Relaxed point defects in Zn2GaPN4 (I-4)

Each is one defect in a periodic cell, named by the atoms that it adds and removes. Nearby atoms may have rearranged, and its site needn't be the most stable one. Unless it was free, the lattice is the bulk crystal's, which may come from another functional.

Mn in place of one Ga atom (Ga9MnN40P10Zn20, charge +3, atomic moments summing to 1.1 μB), loosely relaxed in r2SCAN:
80
Lattice="-4.4714 0 8.479 -8.9427 4.4714 0 -6.707 -6.707 -4.2395" pbc="T T T"
N -8.004 -5.689 -3.084
N -9.865 -3.224 -3.073
N -12.546 -1.248 -3.044
Zn -11.179 -4.469 -2.135
Zn -6.741 -4.417 -2.132
P -13.402 -2.299 -2.136
P -8.945 -2.23 -2.114
Zn -11.174 0.003 -2.109
N -9.924 -5.787 -1.151
N -9.932 -1.314 -1.164
N -5.443 -1.316 -1.156
N -12.431 -3.15 -1.139
N -7.959 -3.144 -1.139
N -14.471 -1.42 -1.077
N -12.427 1.311 -1.149
Zn -8.97 -4.457 -0.025
Mn -15.649 -2.235 0
Ga -11.153 -2.224 0
Ga -6.707 -2.213 0.001
Zn -13.391 0.036 0.028
Zn -8.941 0.002 -0.004
Zn -4.459 -0.002 -0.001
Ga -11.16 2.232 -0.008
Ga -6.725 2.211 -0.005
N -10.252 -3.492 1.148
N -5.784 -3.488 1.147
N -14.832 -3.405 1.086
N -16.462 -1.062 1.081
N -12.073 -0.971 1.143
N -7.619 -0.979 1.159
N -3.099 -0.981 1.183
N -10.246 1.011 1.176
N -5.78 0.993 1.159
N -7.647 3.467 1.168
P -11.176 -4.475 2.099
Zn -17.941 -2.276 2.127
Zn -13.354 -2.191 2.135
Zn -8.939 -2.23 2.103
Zn -4.45 -2.221 2.134
P -15.584 0.013 2.137
P -11.158 0.007 2.122
P -6.698 -0.006 2.119
P -2.242 0.069 2.095
Zn -8.905 2.184 2.11
N -7.701 -3.611 3.041
N -10.186 -5.397 3.061
N -16.658 -3.53 3.08
N -12.167 -3.549 3.053
N -14.641 -0.936 3.079
N -10.183 -0.918 3.08
N -5.713 -0.93 3.068
N -12.158 0.921 3.076
N -7.68 0.909 3.098
N -10.122 3.662 3.157
Ga -8.956 -4.48 4.234
Ga -13.411 -4.436 4.221
Zn -11.167 -2.236 4.234
Zn -6.707 -2.249 4.228
Ga -8.933 -0.019 4.238
Ga -4.491 -0.01 4.233
Zn -6.677 2.22 4.22
Zn -15.652 -2.225 4.266
Ga -13.387 -0.002 4.258
Zn -11.193 2.2 4.264
N -9.861 -3.246 5.411
N -12.49 -1.264 5.397
N -8.029 -1.271 5.387
N -14.335 1.235 5.385
N -5.396 1.249 5.389
N -9.856 1.253 5.387
N -12.507 3.214 5.372
Zn -6.713 -0.012 6.34
P -13.423 2.225 6.344
P -8.938 -2.244 6.361
Zn -11.188 -0.024 6.37
P -9.005 2.224 6.382
N -12.426 1.315 7.304
N -7.951 1.364 7.287
N -14.404 3.148 7.304
Zn -4.481 -0.009 8.452

Cr in place of one Ga atom (CrGa9N40P10Zn20, charge +3), loosely relaxed in r2SCAN:
80
Lattice="-4.4714 0 8.479 -8.9427 4.4714 0 -6.707 -6.707 -4.2395" pbc="T T T"
N -8.008 -5.694 -3.082
N -9.866 -3.225 -3.077
N -12.54 -1.247 -3.048
Zn -11.178 -4.468 -2.139
Zn -6.746 -4.414 -2.136
P -13.392 -2.294 -2.137
P -8.946 -2.228 -2.12
Zn -11.173 0.004 -2.109
N -9.931 -5.791 -1.153
N -9.931 -1.312 -1.165
N -5.445 -1.318 -1.156
N -12.425 -3.147 -1.141
N -7.962 -3.141 -1.142
N -14.463 -1.427 -1.057
N -12.427 1.309 -1.147
Zn -8.977 -4.452 -0.035
Cr -15.646 -2.234 -0.002
Ga -11.151 -2.22 0.001
Ga -6.709 -2.212 -0.001
Zn -13.389 0.041 0.035
Zn -8.941 0.004 -0.004
Zn -4.463 -0.005 -0.001
Ga -11.161 2.232 -0.006
Ga -6.716 2.216 -0.005
N -10.252 -3.492 1.148
N -5.787 -3.483 1.149
N -14.84 -3.414 1.062
N -16.45 -1.052 1.054
N -12.071 -0.968 1.145
N -7.619 -0.979 1.158
N -3.105 -0.983 1.182
N -10.245 1.013 1.18
N -5.778 0.993 1.159
N -7.641 3.471 1.171
P -11.177 -4.476 2.099
Zn -17.946 -2.281 2.135
Zn -13.352 -2.188 2.14
Zn -8.939 -2.229 2.103
Zn -4.449 -2.221 2.135
P -15.587 0.021 2.14
P -11.158 0.007 2.127
P -6.697 -0.008 2.118
P -2.252 0.067 2.092
Zn -8.896 2.179 2.103
N -7.702 -3.606 3.045
N -10.184 -5.396 3.06
N -12.169 -3.552 3.053
N -16.65 -3.532 3.072
N -14.645 -0.933 3.076
N -10.183 -0.919 3.082
N -5.713 -0.933 3.068
N -12.16 0.921 3.078
N -7.676 0.906 3.097
N -10.132 3.681 3.181
Ga -8.956 -4.479 4.235
Ga -13.413 -4.441 4.223
Zn -11.168 -2.237 4.234
Zn -6.706 -2.247 4.232
Ga -8.93 -0.023 4.237
Ga -4.494 -0.013 4.234
Zn -6.67 2.217 4.213
Zn -15.651 -2.227 4.261
Ga -13.393 -0.001 4.257
Zn -11.199 2.195 4.269
N -9.862 -3.248 5.412
N -12.492 -1.264 5.392
N -8.029 -1.272 5.39
N -14.334 1.237 5.389
N -9.855 1.248 5.385
N -5.398 1.249 5.388
N -12.51 3.213 5.375
Zn -6.713 -0.015 6.343
P -13.423 2.226 6.35
P -8.939 -2.245 6.364
Zn -11.191 -0.025 6.37
P -9 2.214 6.378
N -12.422 1.318 7.308
N -7.953 1.357 7.288
N -14.404 3.15 7.308
Zn -4.48 -0.01 8.457

Cr in place of one Ga atom (CrGa9N40P10Zn20, charge +1, atomic moments summing to 1.8 μB), loosely relaxed in r2SCAN:
80
Lattice="-4.4714 0 8.479 -8.9427 4.4714 0 -6.707 -6.707 -4.2395" pbc="T T T"
N -8.022 -5.705 -3.091
N -9.856 -3.224 -3.083
N -12.516 -1.245 -3.068
Zn -11.176 -4.471 -2.129
Zn -6.718 -4.461 -2.118
P -13.405 -2.264 -2.132
P -8.941 -2.234 -2.122
Zn -11.175 0.001 -2.115
N -9.93 -5.791 -1.162
N -12.423 -3.152 -1.158
N -7.955 -3.147 -1.153
N -9.928 -1.32 -1.162
N -5.453 -1.322 -1.158
N -12.428 1.315 -1.153
N -14.421 -1.362 -1.125
Zn -8.946 -4.471 -0.011
Cr -15.648 -2.236 -0.003
Ga -11.167 -2.233 -0.004
Ga -6.708 -2.227 0
Zn -13.409 0.011 0.009
Zn -8.941 0.002 -0.002
Zn -4.465 -0.003 -0.003
Ga -11.17 2.233 -0.005
Ga -6.71 2.225 -0.002
N -14.773 -3.458 1.128
N -10.257 -3.49 1.149
N -16.518 -1.009 1.126
N -5.787 -3.481 1.159
N -12.079 -0.978 1.15
N -7.619 -0.985 1.159
N -3.13 -0.988 1.167
N -10.253 1 1.167
N -5.786 0.986 1.156
N -7.625 3.474 1.157
P -11.177 -4.474 2.106
Zn -17.895 -2.249 2.115
Zn -13.397 -2.216 2.113
Zn -8.943 -2.234 2.11
Zn -4.461 -2.231 2.126
P -15.618 0.008 2.131
P -11.167 0.004 2.122
P -6.701 -0.003 2.118
P -2.239 0.031 2.103
Zn -8.925 2.22 2.123
N -10.187 -5.391 3.069
N -16.644 -3.55 3.084
N -12.168 -3.552 3.061
N -7.699 -3.578 3.065
N -14.649 -0.917 3.088
N -10.186 -0.917 3.081
N -5.717 -0.922 3.077
N -12.157 0.919 3.083
N -7.687 0.909 3.087
N -10.168 3.601 3.11
Ga -13.411 -4.456 4.227
Ga -8.95 -4.475 4.235
Zn -15.648 -2.231 4.25
Zn -11.176 -2.237 4.234
Zn -6.706 -2.242 4.235
Ga -13.4 0.001 4.249
Ga -8.939 -0.009 4.238
Ga -4.477 -0.004 4.234
Zn -11.178 2.229 4.25
Zn -6.698 2.233 4.229
N -9.861 -3.237 5.404
N -12.492 -1.255 5.397
N -8.031 -1.262 5.392
N -14.328 1.245 5.394
N -9.855 1.247 5.395
N -5.39 1.249 5.389
N -12.502 3.222 5.39
Zn -6.708 -0.008 6.349
P -8.943 -2.241 6.36
Zn -11.181 -0.008 6.36
P -13.414 2.232 6.355
P -8.968 2.228 6.37
N -12.424 1.319 7.316
N -7.95 1.334 7.304
N -14.402 3.15 7.313
Zn -4.472 -0.005 8.469

Cr in place of one Ga atom (CrGa9N40P10Zn20, charge -1, atomic moments summing to 3.3 μB), loosely relaxed in r2SCAN:
80
Lattice="-4.4714 0 8.479 -8.9427 4.4714 0 -6.707 -6.707 -4.2395" pbc="T T T"
N -8.051 -5.727 -3.112
N -9.844 -3.222 -3.092
N -12.455 -1.251 -3.126
P -13.381 -2.229 -2.158
Zn -11.172 -4.472 -2.132
Zn -6.715 -4.527 -2.11
P -8.936 -2.241 -2.125
Zn -11.18 -0.005 -2.127
N -9.949 -5.792 -1.185
N -12.402 -3.155 -1.183
N -7.958 -3.163 -1.162
N -14.348 -1.325 -1.239
N -9.922 -1.324 -1.161
N -5.478 -1.336 -1.167
N -12.434 1.313 -1.157
Zn -8.93 -4.51 0.002
Zn -13.42 -4.442 -0.002
Cr -15.641 -2.241 0.027
Ga -11.176 -2.239 -0.006
Ga -6.719 -2.248 0.001
Zn -13.45 -0.032 -0.01
Zn -8.942 0.004 0
Zn -4.498 -0.016 -0.011
Ga -11.184 2.23 -0.004
Ga -6.695 2.226 -0.009
Zn -8.939 4.468 0.001
N -3.192 -0.998 1.12
N -7.592 3.481 1.127
N -10.264 -3.485 1.154
N -5.811 -3.491 1.162
N -12.081 -0.976 1.151
N -7.624 -0.988 1.16
N -10.255 0.994 1.158
N -5.799 0.979 1.155
N -14.647 -3.512 1.258
N -16.635 -0.957 1.258
P -11.175 -4.472 2.12
Zn -17.869 -2.259 2.127
Zn -13.415 -2.202 2.117
Zn -8.951 -2.239 2.124
Zn -4.481 -2.243 2.109
P -15.68 0.01 2.146
P -11.172 0.01 2.116
P -6.71 0.002 2.121
P -2.265 -0.012 2.081
Zn -8.932 2.287 2.136
N -10.238 3.562 3.004
N -10.197 -5.385 3.088
N -16.618 -3.579 3.094
N -12.153 -3.551 3.081
N -7.697 -3.516 3.115
N -14.657 -0.884 3.095
N -10.189 -0.906 3.085
N -5.721 -0.911 3.084
N -12.156 0.923 3.083
N -7.693 0.92 3.08
Ga -13.408 -4.47 4.223
Ga -8.942 -4.472 4.237
Zn -15.623 -2.238 4.212
Zn -11.174 -2.237 4.24
Ga -13.405 0.012 4.241
Ga -8.938 0.009 4.241
Ga -4.464 0.004 4.235
Zn -11.141 2.273 4.229
Zn -6.704 -2.219 4.254
N -9.86 -3.228 5.398
N -12.495 -1.246 5.397
N -8.035 -1.245 5.407
N -5.379 1.246 5.395
N -14.324 1.252 5.401
N -9.836 1.261 5.4
N -12.498 3.22 5.396
Zn -11.169 0.007 6.346
P -8.949 -2.243 6.358
Zn -6.698 -0.002 6.365
P -13.407 2.235 6.358
P -8.901 2.23 6.38
N -12.42 1.316 7.315
N -7.951 1.28 7.349
N -14.397 3.141 7.321

Cr in place of one Ga atom (CrGa9N40P10Zn20, charge -3, atomic moments summing to 3.2 μB), loosely relaxed in r2SCAN:
80
Lattice="-4.4714 0 8.479 -8.9427 4.4714 0 -6.707 -6.707 -4.2395" pbc="T T T"
N -8.06 -5.739 -3.107
N -14.297 -3.204 -3.123
N -9.848 -3.224 -3.092
P -13.389 -2.192 -2.171
Zn -11.18 -4.468 -2.124
Zn -6.737 -4.509 -2.133
P -8.943 -2.242 -2.128
Zn -11.184 -0.001 -2.132
N -14.323 -1.213 -1.323
N -9.951 -5.794 -1.183
N -7.963 -3.157 -1.166
N -12.411 -3.129 -1.193
N -9.922 -1.321 -1.165
N -5.481 -1.342 -1.167
N -12.429 1.32 -1.16
Zn -8.919 -4.518 0
Zn -13.447 -4.422 -0.018
Cr -15.49 -2.272 0.003
Ga -6.717 -2.253 0.002
Ga -11.181 -2.234 -0.008
Zn -13.457 -0.04 0.004
Zn -8.949 0.006 0.009
Zn -4.51 -0.039 0.015
Ga -11.18 2.228 0.005
Ga -6.708 2.228 0.004
N -10.27 -3.483 1.148
N -3.193 -1.005 1.127
N -5.797 -3.467 1.173
N -12.07 -0.97 1.152
N -7.622 -0.99 1.159
N -16.605 -0.929 1.234
N -10.246 1 1.171
N -5.807 0.976 1.167
N -14.662 -3.609 1.301
P -11.182 -4.469 2.114
Zn -17.815 -2.255 2.092
Zn -13.478 -2.198 2.058
Zn -8.951 -2.244 2.122
Zn -4.467 -2.245 2.122
P -15.677 0.02 2.133
P -11.166 0.011 2.118
P -6.713 -0.006 2.129
P -2.257 -0.034 2.102
Zn -8.902 2.327 2.181
N -10.263 3.523 3.016
N -10.194 -5.381 3.073
N -16.628 -3.601 3.105
N -12.169 -3.551 3.069
N -7.689 -3.503 3.117
N -14.663 -0.873 3.098
N -10.188 -0.911 3.084
N -5.717 -0.914 3.088
N -12.152 0.914 3.089
N -7.694 0.901 3.086
Zn -11.173 -6.697 4.237
Ga -13.416 -4.479 4.222
Ga -8.939 -4.466 4.229
Zn -15.62 -2.247 4.193
Zn -11.188 -2.239 4.225
Ga -13.408 0.011 4.239
Ga -8.943 0.002 4.246
Ga -4.462 0.006 4.242
Zn -11.134 2.269 4.248
Zn -6.704 -2.214 4.262
N -16.907 -1.25 5.323
N -9.854 -3.204 5.377
N -12.504 -1.252 5.393
N -8.029 -1.237 5.416
N -9.862 1.219 5.422
N -14.318 1.258 5.404
N -5.386 1.252 5.389
N -12.495 3.223 5.407
P -8.946 -2.242 6.357
Zn -11.187 -0.009 6.351
Zn -6.702 0.007 6.374
P -13.406 2.24 6.365
P -8.92 2.182 6.402
N -12.428 1.315 7.324
N -14.397 3.145 7.324
N -7.973 1.244 7.39

Cr in place of one Ga atom (CrGa9N40P10Zn20, charge -2, atomic moments summing to 3.8 μB), loosely relaxed in r2SCAN:
80
Lattice="-4.4714 0 8.479 -8.9427 4.4714 0 -6.707 -6.707 -4.2395" pbc="T T T"
N -8.059 -5.731 -3.117
N -14.297 -3.205 -3.114
N -9.846 -3.218 -3.094
N -12.446 -1.247 -3.135
Zn -11.181 -4.462 -2.129
Zn -6.727 -4.538 -2.103
P -13.393 -2.199 -2.149
P -8.939 -2.239 -2.127
Zn -11.185 -0.002 -2.127
N -14.337 -1.262 -1.256
N -9.957 -5.79 -1.194
N -7.958 -3.157 -1.168
N -12.407 -3.139 -1.183
N -9.921 -1.321 -1.16
N -5.484 -1.341 -1.174
N -12.429 1.32 -1.16
Zn -8.918 -4.518 -0.008
Zn -13.443 -4.429 -0.01
Cr -15.637 -2.358 0.006
Ga -6.714 -2.252 -0.002
Ga -11.18 -2.236 -0.004
Zn -13.454 -0.033 -0.001
Zn -8.944 0.007 0.006
Zn -4.523 -0.023 -0.007
Ga -11.184 2.232 0.003
Ga -6.704 2.236 0.003
N -10.265 -3.483 1.149
N -3.216 -0.995 1.099
N -5.789 -3.461 1.171
N -12.084 -0.979 1.158
N -7.621 -0.992 1.156
N -16.602 -0.908 1.229
N -10.255 0.99 1.16
N -5.81 0.98 1.164
N -14.628 -3.574 1.308
P -11.169 -4.474 2.119
Zn -17.796 -2.263 2.068
Zn -13.451 -2.204 2.096
Zn -8.949 -2.244 2.124
Zn -4.464 -2.237 2.118
P -15.674 0.031 2.132
P -11.172 0.01 2.118
P -6.711 -0.006 2.127
P -2.277 -0.025 2.071
Zn -8.906 2.315 2.171
N -10.295 3.5 2.953
N -10.177 -5.392 3.07
N -16.618 -3.592 3.111
N -12.149 -3.557 3.082
N -7.687 -3.498 3.122
N -14.659 -0.871 3.094
N -10.187 -0.909 3.082
N -5.715 -0.913 3.088
N -12.153 0.917 3.09
N -7.692 0.902 3.085
Zn -11.167 -6.698 4.237
Ga -13.414 -4.473 4.22
Ga -8.935 -4.47 4.231
Zn -15.625 -2.235 4.202
Zn -11.178 -2.239 4.236
Ga -13.408 0.014 4.239
Ga -8.942 0.005 4.245
Ga -4.46 0.009 4.239
Zn -11.127 2.283 4.248
Zn -6.7 -2.212 4.264
N -9.855 -3.217 5.386
N -12.5 -1.245 5.394
N -8.029 -1.237 5.414
N -9.846 1.233 5.417
N -5.378 1.249 5.394
N -14.32 1.253 5.407
N -12.503 3.222 5.401
Zn -11.179 0.002 6.348
P -8.947 -2.243 6.355
Zn -6.701 0.01 6.376
P -13.408 2.241 6.364
P -8.905 2.207 6.395
N -12.423 1.319 7.323
N -14.397 3.146 7.327
N -7.964 1.257 7.381

Cr in place of one Ga atom (CrGa9N40P10Zn20, atomic moments summing to 2.6 μB), loosely relaxed in r2SCAN:
80
Lattice="-4.4714 0 8.479 -8.9427 4.4714 0 -6.707 -6.707 -4.2395" pbc="T T T"
N -8.033 -5.713 -3.113
N -9.85 -3.227 -3.08
N -12.492 -1.243 -3.094
P -13.41 -2.241 -2.152
Zn -11.175 -4.473 -2.117
Zn -6.722 -4.475 -2.135
P -8.938 -2.24 -2.119
Zn -11.175 -0.001 -2.123
N -9.922 -5.803 -1.171
N -7.956 -3.158 -1.151
N -12.431 -3.144 -1.166
N -14.418 -1.333 -1.214
N -9.927 -1.324 -1.162
N -5.466 -1.33 -1.16
N -12.434 1.311 -1.16
Zn -8.921 -4.505 0.007
Zn -13.433 -4.443 0.006
Cr -15.651 -2.242 -0.001
Ga -11.175 -2.237 -0.006
Ga -6.71 -2.241 0.006
Zn -13.44 -0.018 -0.015
Zn -8.939 -0.003 -0.003
Zn -4.483 -0.009 -0.004
Ga -11.179 2.229 -0.011
Ga -6.702 2.223 0
N -10.256 -3.492 1.147
N -12.091 -0.981 1.148
N -3.162 -0.998 1.138
N -7.613 3.476 1.134
N -14.736 -3.465 1.222
N -5.795 -3.491 1.164
N -16.544 -1.002 1.215
N -7.618 -0.987 1.163
N -10.26 0.987 1.152
N -5.791 0.983 1.163
P -11.177 -4.471 2.109
Zn -17.879 -2.252 2.133
Zn -13.41 -2.21 2.127
Zn -8.945 -2.236 2.117
Zn -4.472 -2.238 2.117
P -11.174 0.003 2.114
P -6.705 0.001 2.125
P -2.241 0.003 2.075
Zn -8.926 2.234 2.104
P -15.638 0.007 2.154
N -10.177 3.57 3.014
N -10.191 -5.385 3.074
N -16.636 -3.564 3.105
N -12.161 -3.553 3.07
N -7.696 -3.545 3.092
N -14.644 -0.898 3.112
N -10.189 -0.912 3.078
N -5.717 -0.916 3.084
N -12.152 0.924 3.081
N -7.692 0.918 3.086
Ga -13.414 -4.464 4.225
Ga -8.946 -4.469 4.236
Zn -15.637 -2.234 4.244
Zn -11.178 -2.234 4.233
Zn -6.703 -2.229 4.246
Ga -8.943 0.002 4.24
Ga -4.466 0.001 4.235
Zn -11.146 2.258 4.225
Ga -13.391 0.011 4.253
N -9.86 -3.223 5.394
N -12.491 -1.252 5.404
N -8.033 -1.25 5.399
N -14.32 1.252 5.399
N -9.847 1.259 5.4
N -5.389 1.253 5.386
N -12.49 3.222 5.391
P -8.947 -2.239 6.357
Zn -11.172 0.001 6.355
Zn -6.703 -0.004 6.355
P -13.404 2.236 6.357
P -8.941 2.232 6.389
N -12.421 1.316 7.318
N -7.951 1.304 7.328
N -14.399 3.146 7.313
Zn -4.47 -0.004 8.468

Cr in place of one Ga atom (CrGa9N40P10Zn20, charge +2, atomic moments summing to 0.9 μB), loosely relaxed in r2SCAN:
80
Lattice="-4.4714 0 8.479 -8.9427 4.4714 0 -6.707 -6.707 -4.2395" pbc="T T T"
N -8.014 -5.693 -3.087
N -9.859 -3.221 -3.077
N -12.531 -1.244 -3.056
Zn -11.177 -4.467 -2.132
Zn -6.734 -4.431 -2.126
P -13.4 -2.281 -2.134
P -8.942 -2.229 -2.119
Zn -11.173 0.004 -2.112
N -9.93 -5.787 -1.153
N -9.929 -1.314 -1.163
N -5.448 -1.316 -1.156
N -12.429 1.313 -1.152
N -12.426 -3.148 -1.146
N -7.959 -3.143 -1.141
N -14.461 -1.401 -1.107
Zn -13.392 -4.474 -0.015
Zn -8.959 -4.466 -0.018
Cr -15.647 -2.232 0
Ga -11.157 -2.225 -0.001
Ga -6.707 -2.214 0.001
Zn -13.402 0.026 0.02
Zn -8.94 0.005 -0.004
Zn -4.463 0.002 -0.001
Ga -11.166 2.235 -0.007
Ga -6.718 2.221 -0.003
N -10.251 -3.491 1.15
N -14.816 -3.413 1.114
N -16.476 -1.048 1.112
N -12.076 -0.97 1.145
N -5.785 -3.48 1.153
N -7.62 -0.978 1.16
N -3.115 -0.98 1.175
N -10.249 1.009 1.171
N -5.784 0.993 1.158
N -7.634 3.474 1.163
P -11.177 -4.472 2.104
Zn -17.921 -2.262 2.125
Zn -13.371 -2.197 2.13
Zn -8.939 -2.23 2.107
Zn -4.455 -2.222 2.13
P -15.595 0.015 2.137
P -11.161 0.01 2.121
P -6.7 0 2.119
P -2.245 0.056 2.097
Zn -8.914 2.203 2.114
N -10.187 -5.391 3.066
N -7.697 -3.594 3.053
N -16.65 -3.538 3.084
N -12.166 -3.547 3.057
N -14.641 -0.92 3.088
N -10.184 -0.915 3.079
N -5.716 -0.923 3.073
N -12.153 0.927 3.08
N -7.682 0.914 3.095
N -10.13 3.651 3.128
Ga -8.953 -4.474 4.236
Ga -13.411 -4.442 4.225
Zn -11.17 -2.232 4.234
Zn -6.707 -2.243 4.232
Ga -8.935 -0.013 4.238
Ga -4.488 -0.004 4.235
Zn -15.649 -2.224 4.26
Ga -13.388 0.005 4.257
Zn -11.179 2.218 4.258
N -9.862 -3.239 5.408
N -12.488 -1.257 5.399
N -8.031 -1.264 5.391
N -14.33 1.244 5.39
N -9.854 1.252 5.39
N -5.396 1.254 5.39
N -12.504 3.22 5.379
Zn -6.713 -0.009 6.345
P -8.942 -2.24 6.361
Zn -11.184 -0.013 6.365
P -13.418 2.232 6.35
P -8.99 2.227 6.378
N -12.425 1.321 7.31
N -7.951 1.354 7.296
N -14.403 3.153 7.308
Zn -4.478 -0.004 8.461
